Relaxed structures: Fm-3m Ag(111) on Pnma SrZnO2(001)

8 cells of Ag(111) on 3 of SrZnO2(001), with [10-1] along [100]; the film is strained by +0.3% and +0.0% in the plane and +0.1% along its normal. The learned potential PET-MAD placed the film on the substrate, for up to three pairs of terminations. DFT then relaxed up to 6 Å on each side of the interface, with the rest of the substrate held and the rest of the film rigid, and the same atoms of each slab alone.

The strained slab of Fm-3m Ag(111) alone (Ag40), relaxed in r2SCAN+rVV10:
40
Lattice="0 5.7911 0 -9.9988 0 0 0 0 23.04" pbc="T T F"
Ag -8.784 1.2 6.816
Ag -3.779 1.205 6.815
Ag -6.28 2.648 6.815
Ag -1.283 2.651 6.813
Ag -8.779 4.093 6.815
Ag -3.785 4.096 6.817
Ag -6.281 5.546 6.816
Ag -1.281 5.543 6.814
Ag -7.114 1.199 9.174
Ag -2.111 1.198 9.175
Ag -9.612 2.647 9.176
Ag -4.612 2.647 9.177
Ag -7.11 4.096 9.175
Ag -2.113 4.096 9.175
Ag -9.61 5.541 9.175
Ag -4.612 5.543 9.175
Ag -5.441 1.199 11.52
Ag -0.441 1.199 11.52
Ag -7.941 2.647 11.52
Ag -2.941 2.647 11.52
Ag -5.441 4.094 11.52
Ag -0.441 4.094 11.52
Ag -7.941 5.542 11.52
Ag -2.941 5.542 11.52
Ag -8.771 1.195 13.869
Ag -3.772 1.195 13.869
Ag -6.272 2.643 13.869
Ag -1.272 2.643 13.869
Ag -8.771 4.091 13.869
Ag -3.772 4.091 13.869
Ag -6.272 5.539 13.869
Ag -1.272 5.539 13.869
Ag -7.104 1.198 16.227
Ag -2.105 1.198 16.227
Ag -9.604 2.646 16.227
Ag -4.604 2.646 16.227
Ag -7.104 4.094 16.227
Ag -2.105 4.094 16.227
Ag -9.604 5.542 16.227
Ag -4.604 5.542 16.227
